Relaxed structures from a DFT study of interstitial F at the coincidence interface of C54 TiSi2(001) with Ta-terminated WC-type TaN(0001)

They can include metastable forms and reference structures, such as a clean host or a free molecule. Learned potentials proposed many of the starting structures, and made any amorphous part.

A slab (N57Si84Ta76Ti42), relaxed in r2SCAN with the first 59 atoms held:
259
Lattice="11.873 4.1324 0 2.3153 12.3972 0 0 0 34.83" pbc="T T F"
N 11.844 4.145 13.745
N 8.96 4.377 13.738
N 6.085 4.59 13.733
N 10.556 6.762 13.746
N 7.686 6.989 13.722
N 4.837 7.207 13.717
N 1.982 7.398 13.747
N 12.201 9.172 13.735
N 6.466 9.595 13.705
N 3.54 9.807 13.711
N 9.671 14.342 13.713
N 4.454 2.196 13.775
N 1.575 2.393 13.783
N 3.201 4.788 13.755
N 9.325 9.377 13.777
N 10.945 11.767 13.788
N 8.063 11.978 13.762
N 5.159 12.203 13.761
N 12.563 14.166 13.763
Ta 7.452 3.585 15.12
Ta 4.952 8.907 15.101
Ta 4.6 3.892 15.247
Ta 1.677 4.059 15.21
Ta 11.893 5.793 15.221
Ta 8.993 6.063 15.205
Ta 6.201 6.26 15.228
Ta 3.402 6.442 15.21
Ta 10.73 8.451 15.205
Ta 7.803 8.623 15.22
Ta 2.095 9.028 15.248
Ta 12.369 10.837 15.216
Ta 6.556 11.261 15.179
Ta 3.634 11.432 15.209
Ta 11.091 13.462 15.218
Ta 8.157 13.649 15.183
Ta 2.965 1.464 15.34
Ta 9.436 11.041 15.331
Ta 12.641 15.888 15.252
Si 10.111 5.504 17.448
Si 2.297 7.098 17.423
Si 11.968 9.564 17.449
Si 7.32 9.838 17.435
Si 5.025 10.939 17.399
Si 9.688 13.972 17.405
Si 5.088 2.686 17.46
Si 5.08 5.472 17.479
Si 7.348 7.04 17.46
Si 12.4 7.008 17.458
Ti 7.539 4.386 17.619
Ti 4.884 8.118 17.614
Si 2.646 9.87 17.597
Si 12.076 15.005 17.581
Ti 2.792 4.176 17.679
Ti 9.619 8.371 17.657
Ti 11.904 12.332 17.666
Ti 2.766 12.532 17.655
Ti 7.364 12.45 17.655
Si 2.771 1.491 17.88
Si 9.625 11.016 17.877
Ta 2.973 1.469 6.51
Ta 7.47 3.642 6.504
Ta 4.588 3.86 6.507
Ta 1.707 4.078 6.51
Ta 11.966 5.819 6.509
Ta 9.086 6.036 6.504
Ta 6.204 6.253 6.501
Ta 3.323 6.47 6.504
Ta 10.701 8.429 6.508
Ta 7.821 8.647 6.503
Ta 4.939 8.864 6.5
Ta 2.058 9.081 6.505
Ta 12.316 10.82 6.508
Ta 9.436 11.039 6.509
Ta 6.555 11.258 6.506
Ta 3.674 11.475 6.506
Ta 11.05 13.43 6.507
Ta 8.169 13.648 6.508
Ta 12.666 15.823 6.506
N 4.471 2.192 7.983
N 1.591 2.411 7.985
N 11.849 4.152 7.981
N 8.969 4.368 7.977
N 6.086 4.585 7.977
N 3.206 4.802 7.981
N 10.585 6.762 7.981
N 7.704 6.979 7.975
N 4.822 7.195 7.974
N 1.941 7.413 7.979
N 12.2 9.153 7.983
N 9.32 9.373 7.981
N 6.439 9.59 7.975
N 3.556 9.807 7.976
N 10.934 11.763 7.983
N 8.055 11.981 7.982
N 5.172 12.2 7.982
N 12.549 14.155 7.98
N 9.668 14.371 7.98
Ta 2.971 1.469 9.411
Ta 7.468 3.642 9.397
Ta 4.586 3.858 9.404
Ta 1.707 4.077 9.408
Ta 11.964 5.819 9.407
Ta 9.084 6.036 9.399
Ta 6.204 6.253 9.395
Ta 3.322 6.469 9.399
Ta 10.7 8.429 9.405
Ta 7.821 8.647 9.398
Ta 4.939 8.864 9.392
Ta 2.058 9.08 9.4
Ta 12.316 10.82 9.406
Ta 9.436 11.039 9.409
Ta 6.554 11.258 9.401
Ta 3.672 11.475 9.402
Ta 11.05 13.429 9.404
Ta 8.168 13.647 9.405
Ta 12.665 15.823 9.402
N 4.823 7.195 10.845
N 6.442 9.592 10.847
N 3.555 9.808 10.849
N 4.466 2.191 10.867
N 1.59 2.409 10.869
N 11.846 4.152 10.86
N 8.968 4.368 10.852
N 6.084 4.584 10.852
N 3.205 4.799 10.859
N 10.582 6.762 10.859
N 7.703 6.98 10.851
N 1.944 7.412 10.858
N 12.2 9.154 10.862
N 9.322 9.376 10.861
N 10.935 11.761 10.865
N 8.057 11.98 10.861
N 5.171 12.204 10.863
N 12.551 14.155 10.86
N 9.668 14.368 10.855
Ta 2.965 1.468 12.335
Ta 7.467 3.639 12.291
Ta 4.583 3.855 12.313
Ta 1.704 4.075 12.317
Ta 11.957 5.819 12.316
Ta 9.082 6.037 12.303
Ta 6.2 6.252 12.294
Ta 3.327 6.464 12.304
Ta 10.699 8.433 12.312
Ta 7.825 8.654 12.299
Ta 4.942 8.866 12.281
Ta 2.059 9.081 12.308
Ta 12.321 10.821 12.314
Ta 9.443 11.039 12.332
Ta 6.557 11.261 12.303
Ta 3.67 11.477 12.304
Ta 11.054 13.424 12.311
Ta 8.168 13.643 12.307
Ta 12.662 15.821 12.311
Ti 3.796 6.253 19.625
Ti 8.616 6.259 19.615
Si 8.681 3.509 19.7
Si 10.972 4.834 19.717
Si 1.408 4.879 19.695
Si 6.188 4.853 19.686
Si 11.001 7.626 19.673
Si 6.232 7.661 19.697
Si 3.722 8.986 19.71
Ti 6.152 10.375 19.701
Si 13.294 11.801 19.726
Ti 8.561 14.52 19.711
Ti 1.46 2.144 19.799
Si 3.915 3.481 19.782
Si 8.486 9.027 19.779
Ti 10.944 10.354 19.799
Si 3.849 11.773 19.795
Si 8.529 11.786 19.833
Si 6.189 13.103 19.832
Si 10.859 13.117 19.801
Ti 13.295 14.514 19.773
Si 3.789 4.884 21.848
Si 8.553 4.876 21.811
Ti 6.19 6.255 21.841
Ti 10.964 6.254 21.848
Si 3.859 7.628 21.848
Si 8.607 7.63 21.842
Si 1.454 0.722 21.891
Ti 3.854 2.125 21.916
Si 1.501 3.548 21.886
Si 6.261 3.533 21.853
Ti 1.433 6.254 21.869
Si 6.124 8.969 21.869
Si 10.899 8.954 21.894
Ti 3.802 10.354 21.891
Ti 8.547 10.373 21.925
Si 6.191 11.743 21.904
Si 10.948 11.773 21.899
Si 13.271 13.12 21.883
Si 8.519 13.151 21.908
Ti 10.925 14.536 21.874
Si 13.323 15.908 21.872
Si 7.439 5.586 23.942
Si 0.298 1.456 23.971
Si 2.611 2.822 24.005
Si 7.371 2.794 23.964
Ti 5.03 4.205 23.997
Ti 9.77 4.187 23.973
Si 2.684 5.588 23.995
Si 4.977 6.935 24.037
Si 9.733 6.935 24.009
Ti 2.626 8.301 23.996
Ti 7.387 8.322 23.996
Ti 12.142 8.327 24.009
Si 9.801 9.681 24.03
Si 2.569 11.046 23.975
Si 7.306 11.071 24.019
Si 12.092 11.061 24.007
Ti 4.965 12.44 24.017
Ti 9.725 12.427 24.018
Si 7.376 13.816 24.024
Si 12.132 13.823 24.005
Si 5.036 9.68 24.06
Si 2.66 1.469 26.127
Si 5 2.788 26.11
Ti 7.416 4.184 26.076
Si 9.826 5.562 26.115
Si 7.348 6.833 26.098
Si 2.659 6.936 26.146
Si 12.096 6.935 26.127
Si 2.603 9.711 26.111
Si 12.134 9.707 26.129
Si 7.404 9.787 26.148
Ti 2.582 12.449 26.077
Si 9.738 13.86 26.099
Si 12.035 15.197 26.118
Ti 2.665 4.196 26.16
Si 5.113 5.574 26.205
Ti 9.712 8.31 26.208
Si 9.709 11.017 26.17
Si 4.898 11.077 26.179
Ti 7.335 12.443 26.207
Ti 12.114 12.444 26.177
Ti 5.055 8.308 26.296
Si 7.483 8.307 28.041
Si 4.01 3.448 28.237
Si 1.337 4.922 28.226
Si 11.078 7.642 28.232
Si 10.726 13.178 28.205
Ti 8.469 14.408 28.234
Ti 13.2 14.546 28.234
Ti 1.464 2.193 28.262
Si 8.439 3.387 28.277
Si 11.044 4.88 28.254
Ti 8.656 6.07 28.266
Ti 3.812 6.157 28.295
Si 1.583 7.579 28.266
Si 3.599 9.243 28.302
Ti 6.101 10.479 28.327
Ti 11.032 10.474 28.285
Si 8.648 11.541 28.282
Si 3.698 11.89 28.313
Si 5.975 13.227 28.25
Si 6.313 4.704 28.38
Si 5.399 8.01 29.103

A slab (FN57Si84Ta76Ti42), relaxed in r2SCAN with the first 59 atoms held:
260
Lattice="11.873 4.1324 0 2.3153 12.3972 0 0 0 34.83" pbc="T T F"
N 11.844 4.145 13.745
N 8.96 4.377 13.738
N 6.085 4.59 13.733
N 10.556 6.762 13.746
N 7.686 6.989 13.722
N 4.837 7.207 13.717
N 1.982 7.398 13.747
N 12.201 9.172 13.735
N 6.466 9.595 13.705
N 3.54 9.807 13.711
N 9.671 14.342 13.713
N 4.454 2.196 13.775
N 1.575 2.393 13.783
N 3.201 4.788 13.755
N 9.325 9.377 13.777
N 10.945 11.767 13.788
N 8.063 11.978 13.762
N 5.159 12.203 13.761
N 12.563 14.166 13.763
Ta 7.452 3.585 15.12
Ta 4.952 8.907 15.101
Ta 4.6 3.892 15.247
Ta 1.677 4.059 15.21
Ta 11.893 5.793 15.221
Ta 8.993 6.063 15.205
Ta 6.201 6.26 15.228
Ta 3.402 6.442 15.21
Ta 10.73 8.451 15.205
Ta 7.803 8.623 15.22
Ta 2.095 9.028 15.248
Ta 12.369 10.837 15.216
Ta 6.556 11.261 15.179
Ta 3.634 11.432 15.209
Ta 11.091 13.462 15.218
Ta 8.157 13.649 15.183
Ta 2.965 1.464 15.34
Ta 9.436 11.041 15.331
Ta 12.641 15.888 15.252
Si 10.111 5.504 17.448
Si 2.297 7.098 17.423
Si 11.968 9.564 17.449
Si 7.32 9.838 17.435
Si 5.025 10.939 17.399
Si 9.688 13.972 17.405
Si 5.088 2.686 17.46
Si 5.08 5.472 17.479
Si 7.348 7.04 17.46
Si 12.4 7.008 17.458
Ti 7.539 4.386 17.619
Ti 4.884 8.118 17.614
Si 2.646 9.87 17.597
Si 12.076 15.005 17.581
Ti 2.792 4.176 17.679
Ti 9.619 8.371 17.657
Ti 11.904 12.332 17.666
Ti 2.766 12.532 17.655
Ti 7.364 12.45 17.655
Si 2.771 1.491 17.88
Si 9.625 11.016 17.877
F 4.949 8.868 4.418
Ta 4.94 8.864 6.301
Ta 2.976 1.471 6.52
Ta 7.475 3.64 6.507
Ta 4.588 3.868 6.503
Ta 1.702 4.077 6.514
Ta 11.968 5.824 6.512
Ta 9.087 6.033 6.514
Ta 6.215 6.22 6.511
Ta 3.311 6.442 6.515
Ta 10.705 8.425 6.513
Ta 7.853 8.649 6.513
Ta 2.028 9.089 6.515
Ta 12.313 10.822 6.518
Ta 9.428 11.035 6.505
Ta 6.577 11.281 6.515
Ta 3.656 11.501 6.517
Ta 11.047 13.425 6.511
Ta 8.168 13.653 6.512
Ta 12.674 15.818 6.502
N 4.472 2.196 7.986
N 1.591 2.414 7.989
N 11.855 4.152 7.983
N 8.972 4.366 7.98
N 6.091 4.588 7.978
N 3.203 4.807 7.983
N 10.587 6.76 7.985
N 7.708 6.976 7.98
N 4.822 7.194 7.958
N 1.938 7.412 7.984
N 12.197 9.152 7.987
N 9.317 9.367 7.983
N 6.44 9.59 7.959
N 3.555 9.808 7.961
N 10.931 11.761 7.985
N 8.05 11.983 7.983
N 5.173 12.205 7.987
N 12.55 14.15 7.981
N 9.669 14.371 7.983
Ta 2.972 1.471 9.415
Ta 7.469 3.642 9.4
Ta 4.587 3.86 9.405
Ta 1.706 4.078 9.411
Ta 11.965 5.818 9.411
Ta 9.086 6.034 9.403
Ta 6.203 6.255 9.394
Ta 3.324 6.473 9.398
Ta 10.699 8.428 9.409
Ta 7.817 8.646 9.397
Ta 4.939 8.864 9.365
Ta 2.06 9.08 9.399
Ta 12.314 10.82 9.41
Ta 9.435 11.038 9.41
Ta 6.552 11.256 9.4
Ta 3.674 11.472 9.401
Ta 11.05 13.428 9.407
Ta 8.167 13.648 9.407
Ta 12.665 15.822 9.404
N 4.823 7.198 10.84
N 6.439 9.591 10.841
N 3.558 9.806 10.844
N 4.466 2.192 10.868
N 1.59 2.409 10.871
N 11.846 4.151 10.861
N 8.969 4.367 10.853
N 6.084 4.584 10.853
N 3.205 4.8 10.86
N 10.582 6.762 10.862
N 7.702 6.98 10.852
N 1.944 7.413 10.859
N 12.2 9.154 10.864
N 9.321 9.376 10.861
N 10.934 11.762 10.866
N 8.057 11.979 10.861
N 5.171 12.204 10.864
N 12.551 14.155 10.86
N 9.668 14.368 10.856
Ta 2.966 1.467 12.336
Ta 7.466 3.639 12.292
Ta 4.583 3.856 12.314
Ta 1.704 4.075 12.318
Ta 11.957 5.819 12.317
Ta 9.081 6.037 12.304
Ta 6.2 6.253 12.293
Ta 3.327 6.465 12.303
Ta 10.699 8.433 12.314
Ta 7.824 8.654 12.298
Ta 4.942 8.866 12.274
Ta 2.06 9.081 12.307
Ta 12.321 10.821 12.315
Ta 9.442 11.039 12.332
Ta 6.557 11.26 12.302
Ta 3.67 11.476 12.303
Ta 11.054 13.424 12.312
Ta 8.168 13.643 12.308
Ta 12.663 15.82 12.312
Ti 3.792 6.249 19.619
Ti 8.613 6.255 19.618
Si 8.686 3.513 19.706
Si 6.183 4.847 19.686
Si 10.972 4.84 19.722
Si 1.404 4.876 19.694
Si 11 7.624 19.681
Si 6.228 7.655 19.691
Si 3.727 8.99 19.703
Ti 6.154 10.379 19.697
Si 13.292 11.802 19.724
Ti 8.565 14.522 19.712
Ti 1.461 2.146 19.805
Si 3.918 3.479 19.78
Si 8.488 9.027 19.77
Ti 10.943 10.355 19.8
Si 3.855 11.782 19.791
Si 8.531 11.794 19.829
Si 6.194 13.109 19.831
Si 10.865 13.124 19.804
Ti 13.3 14.52 19.778
Si 3.785 4.879 21.843
Si 8.549 4.878 21.834
Ti 6.202 6.246 21.836
Si 3.844 7.625 21.826
Si 8.611 7.627 21.838
Si 6.131 8.969 21.842
Si 1.45 0.724 21.9
Ti 3.848 2.13 21.917
Si 1.504 3.545 21.906
Si 6.272 3.532 21.863
Ti 1.434 6.25 21.865
Ti 10.97 6.251 21.867
Si 10.898 8.954 21.897
Ti 3.788 10.365 21.875
Ti 8.55 10.371 21.91
Si 6.193 11.745 21.895
Si 10.945 11.778 21.895
Si 13.269 13.122 21.88
Si 8.518 13.153 21.906
Ti 10.918 14.547 21.885
Si 13.321 15.912 21.889
Si 4.965 6.915 23.949
Si 0.314 1.438 24.011
Si 2.601 2.802 24.038
Si 7.371 2.813 24.025
Ti 5.015 4.188 23.988
Ti 9.774 4.196 23.994
Si 2.661 5.561 24.016
Si 7.426 5.573 23.997
Si 9.719 6.933 23.991
Ti 2.627 8.309 23.99
Ti 7.371 8.309 23.98
Ti 12.13 8.312 24.023
Si 5.027 9.7 23.968
Si 9.79 9.697 24.028
Si 2.578 11.072 24.016
Si 7.336 11.066 24.001
Si 12.091 11.055 23.984
Ti 4.99 12.457 24.013
Ti 9.736 12.454 24.019
Si 7.389 13.85 24.004
Si 12.143 13.841 23.978
Si 5.049 2.792 26.124
Si 4.99 5.592 26.104
Si 9.785 5.578 26.123
Si 2.551 6.943 26.14
Si 7.306 6.949 26.131
Si 12.128 6.92 26.145
Ti 4.977 8.303 26.088
Si 2.675 9.698 26.14
Si 7.381 9.725 26.115
Si 12.095 9.733 26.128
Si 4.98 11.028 26.119
Ti 7.378 12.461 26.123
Ti 12.113 12.453 26.103
Si 12.128 15.175 26.11
Si 2.729 1.422 26.165
Ti 2.629 4.181 26.228
Ti 7.407 4.199 26.216
Ti 9.739 8.302 26.192
Si 9.676 11.061 26.164
Ti 2.618 12.458 26.197
Si 9.803 13.831 26.159
Ti 1.511 2.114 28.243
Si 6 5.003 28.249
Ti 3.727 6.233 28.247
Ti 8.512 6.247 28.217
Si 8.385 9.007 28.233
Si 3.978 11.74 28.236
Si 4.03 3.38 28.265
Si 8.791 3.367 28.254
Si 10.786 4.947 28.276
Si 1.243 4.999 28.26
Si 11.105 7.555 28.288
Si 6.123 7.67 28.298
Si 3.841 8.933 28.281
Ti 6.184 10.38 28.296
Ti 10.855 10.374 28.287
Si 8.526 11.839 28.305
Si 13.244 11.835 28.309
Si 6.22 13.097 28.324
Si 10.998 13.071 28.318
Ti 8.625 14.544 28.259
Ti 13.379 14.533 28.262

A slab (FN57Si84Ta76Ti42), relaxed in r2SCAN with the first 59 atoms held:
260
Lattice="11.873 4.1324 0 2.3153 12.3972 0 0 0 34.83" pbc="T T F"
N 11.844 4.145 13.745
N 8.96 4.377 13.738
N 6.085 4.59 13.733
N 10.556 6.762 13.746
N 7.686 6.989 13.722
N 4.837 7.207 13.717
N 1.982 7.398 13.747
N 12.201 9.172 13.735
N 6.466 9.595 13.705
N 3.54 9.807 13.711
N 9.671 14.342 13.713
N 4.454 2.196 13.775
N 1.575 2.393 13.783
N 3.201 4.788 13.755
N 9.325 9.377 13.777
N 10.945 11.767 13.788
N 8.063 11.978 13.762
N 5.159 12.203 13.761
N 12.563 14.166 13.763
Ta 7.452 3.585 15.12
Ta 4.952 8.907 15.101
Ta 4.6 3.892 15.247
Ta 1.677 4.059 15.21
Ta 11.893 5.793 15.221
Ta 8.993 6.063 15.205
Ta 6.201 6.26 15.228
Ta 3.402 6.442 15.21
Ta 10.73 8.451 15.205
Ta 7.803 8.623 15.22
Ta 2.095 9.028 15.248
Ta 12.369 10.837 15.216
Ta 6.556 11.261 15.179
Ta 3.634 11.432 15.209
Ta 11.091 13.462 15.218
Ta 8.157 13.649 15.183
Ta 2.965 1.464 15.34
Ta 9.436 11.041 15.331
Ta 12.641 15.888 15.252
Si 10.111 5.504 17.448
Si 2.297 7.098 17.423
Si 11.968 9.564 17.449
Si 7.32 9.838 17.435
Si 5.025 10.939 17.399
Si 9.688 13.972 17.405
Si 5.088 2.686 17.46
Si 5.08 5.472 17.479
Si 7.348 7.04 17.46
Si 12.4 7.008 17.458
Ti 7.539 4.386 17.619
Ti 4.884 8.118 17.614
Si 2.646 9.87 17.597
Si 12.076 15.005 17.581
Ti 2.792 4.176 17.679
Ti 9.619 8.371 17.657
Ti 11.904 12.332 17.666
Ti 2.766 12.532 17.655
Ti 7.364 12.45 17.655
Si 2.771 1.491 17.88
Si 9.625 11.016 17.877
Ta 2.973 1.469 6.51
Ta 7.47 3.642 6.503
Ta 4.588 3.86 6.507
Ta 1.707 4.078 6.51
Ta 11.966 5.819 6.509
Ta 9.086 6.036 6.504
Ta 6.204 6.253 6.501
Ta 3.323 6.47 6.504
Ta 10.701 8.429 6.508
Ta 7.821 8.647 6.503
Ta 4.939 8.864 6.5
Ta 2.058 9.081 6.504
Ta 12.316 10.82 6.508
Ta 9.436 11.039 6.509
Ta 6.555 11.258 6.506
Ta 3.674 11.475 6.506
Ta 11.05 13.43 6.507
Ta 8.169 13.648 6.508
Ta 12.666 15.823 6.506
N 4.471 2.192 7.983
N 1.591 2.411 7.985
N 11.849 4.152 7.981
N 8.969 4.368 7.977
N 6.086 4.585 7.977
N 3.206 4.802 7.981
N 10.585 6.762 7.981
N 7.704 6.979 7.975
N 4.822 7.195 7.974
N 1.941 7.413 7.979
N 12.2 9.153 7.983
N 9.32 9.373 7.981
N 6.439 9.59 7.975
N 3.556 9.807 7.976
N 10.934 11.763 7.983
N 8.055 11.981 7.982
N 5.172 12.2 7.981
N 12.549 14.155 7.98
N 9.668 14.371 7.98
Ta 2.971 1.469 9.411
Ta 7.468 3.642 9.397
Ta 4.586 3.859 9.404
Ta 1.707 4.077 9.408
Ta 11.964 5.819 9.407
Ta 9.084 6.036 9.399
Ta 6.204 6.253 9.395
Ta 3.322 6.469 9.399
Ta 10.7 8.429 9.405
Ta 7.821 8.647 9.398
Ta 4.939 8.864 9.392
Ta 2.058 9.08 9.4
Ta 12.316 10.82 9.406
Ta 9.436 11.039 9.409
Ta 6.554 11.258 9.401
Ta 3.672 11.475 9.402
Ta 11.05 13.429 9.404
Ta 8.168 13.647 9.405
Ta 12.665 15.823 9.402
N 4.823 7.195 10.845
N 6.442 9.592 10.847
N 3.555 9.808 10.849
N 4.466 2.191 10.867
N 1.59 2.409 10.869
N 11.846 4.152 10.86
N 8.968 4.368 10.852
N 6.084 4.584 10.852
N 3.205 4.799 10.859
N 10.582 6.762 10.859
N 7.703 6.98 10.851
N 1.944 7.412 10.858
N 12.2 9.154 10.862
N 9.322 9.376 10.861
N 10.935 11.761 10.865
N 8.057 11.98 10.861
N 5.171 12.204 10.863
N 12.551 14.155 10.86
N 9.668 14.368 10.855
Ta 2.965 1.468 12.334
Ta 7.467 3.639 12.291
Ta 4.583 3.855 12.313
Ta 1.704 4.075 12.317
Ta 11.957 5.819 12.316
Ta 9.082 6.037 12.303
Ta 6.2 6.252 12.294
Ta 3.327 6.464 12.304
Ta 10.699 8.433 12.312
Ta 7.825 8.654 12.299
Ta 4.942 8.866 12.281
Ta 2.059 9.081 12.308
Ta 12.321 10.821 12.314
Ta 9.443 11.039 12.332
Ta 6.557 11.261 12.303
Ta 3.67 11.477 12.304
Ta 11.054 13.424 12.311
Ta 8.168 13.643 12.307
Ta 12.662 15.821 12.311
Ti 3.796 6.253 19.62
Ti 8.614 6.256 19.614
Si 8.68 3.505 19.704
Si 6.186 4.846 19.683
Si 10.968 4.833 19.718
Si 1.409 4.88 19.694
Si 10.998 7.625 19.675
Si 6.232 7.661 19.69
Si 3.726 8.992 19.709
Ti 6.155 10.38 19.7
Si 13.297 11.806 19.724
Ti 8.561 14.518 19.709
Ti 1.457 2.143 19.803
Si 3.913 3.475 19.776
Si 8.492 9.032 19.77
Ti 10.948 10.358 19.8
Si 3.853 11.776 19.798
Si 8.533 11.793 19.831
Si 6.188 13.1 19.832
Si 10.86 13.121 19.807
Ti 13.297 14.516 19.779
Si 6.269 3.529 21.847
Si 3.789 4.88 21.83
Si 8.556 4.876 21.816
Ti 6.195 6.252 21.828
Si 3.846 7.628 21.831
Si 8.608 7.63 21.824
Si 1.45 0.721 21.902
Ti 3.858 2.122 21.911
Si 1.498 3.549 21.892
Ti 10.976 6.248 21.853
Ti 1.423 6.262 21.865
Si 6.128 8.974 21.853
Si 10.903 8.956 21.893
Ti 3.794 10.361 21.891
Ti 8.544 10.378 21.915
Si 6.2 11.742 21.912
Si 10.954 11.779 21.907
Si 13.265 13.125 21.893
Si 8.514 13.15 21.911
Ti 10.927 14.537 21.889
Si 13.323 15.906 21.89
Si 7.418 5.574 23.948
Si 0.3 1.436 24.025
Si 2.6 2.789 23.984
Si 7.36 2.798 23.973
Ti 5.015 4.184 23.973
Ti 9.76 4.187 23.983
Si 2.669 5.585 23.963
Si 4.978 6.934 23.982
Si 9.736 6.936 23.957
Ti 2.631 8.319 23.995
Ti 7.395 8.323 23.977
Ti 12.138 8.323 24.027
Si 5.041 9.692 24.003
Si 9.806 9.714 23.994
Si 2.563 11.069 24.011
Si 7.332 11.06 24.044
Si 12.091 11.065 24.049
Ti 4.974 12.439 24.02
Ti 9.732 12.446 24.021
Si 7.374 13.824 24.039
Si 12.143 13.821 24.03
Si 2.637 1.461 26.132
Si 4.958 2.815 26.135
Ti 2.642 4.184 26.082
Ti 7.382 4.19 26.102
Si 5.06 5.575 26.11
Si 9.77 5.606 26.09
Si 2.628 6.902 26.098
Si 7.367 6.907 26.089
Ti 9.773 8.314 26.103
Si 2.643 9.706 26.134
Si 7.438 9.671 26.148
Si 4.987 11.043 26.14
Si 9.768 11.041 26.15
Si 9.694 13.866 26.106
Si 12.041 15.219 26.128
Si 12.081 6.935 26.172
Ti 4.995 8.317 26.188
Si 12.203 9.698 26.202
Ti 2.586 12.438 26.204
Ti 7.356 12.442 26.229
Ti 12.134 12.459 26.265
Si 6.161 4.829 28.25
Si 10.786 4.973 28.214
Ti 3.861 6.26 28.235
Si 6.349 7.595 28.205
Ti 6.245 10.363 28.244
Si 10.727 13.349 28.208
Ti 13.267 14.563 28.203
Ti 1.397 2.111 28.279
Si 3.807 3.562 28.28
Si 8.615 3.556 28.278
Si 1.603 4.798 28.302
Ti 8.557 6.256 28.269
Si 10.916 7.719 28.318
Si 3.608 9.029 28.312
Si 8.634 8.973 28.294
Ti 10.999 10.412 28.345
Si 3.972 11.637 28.281
Si 8.74 11.669 28.27
Si 5.973 13.234 28.262
Ti 8.451 14.518 28.253
Si 1.585 7.492 28.353
F 12.386 11.367 29.761
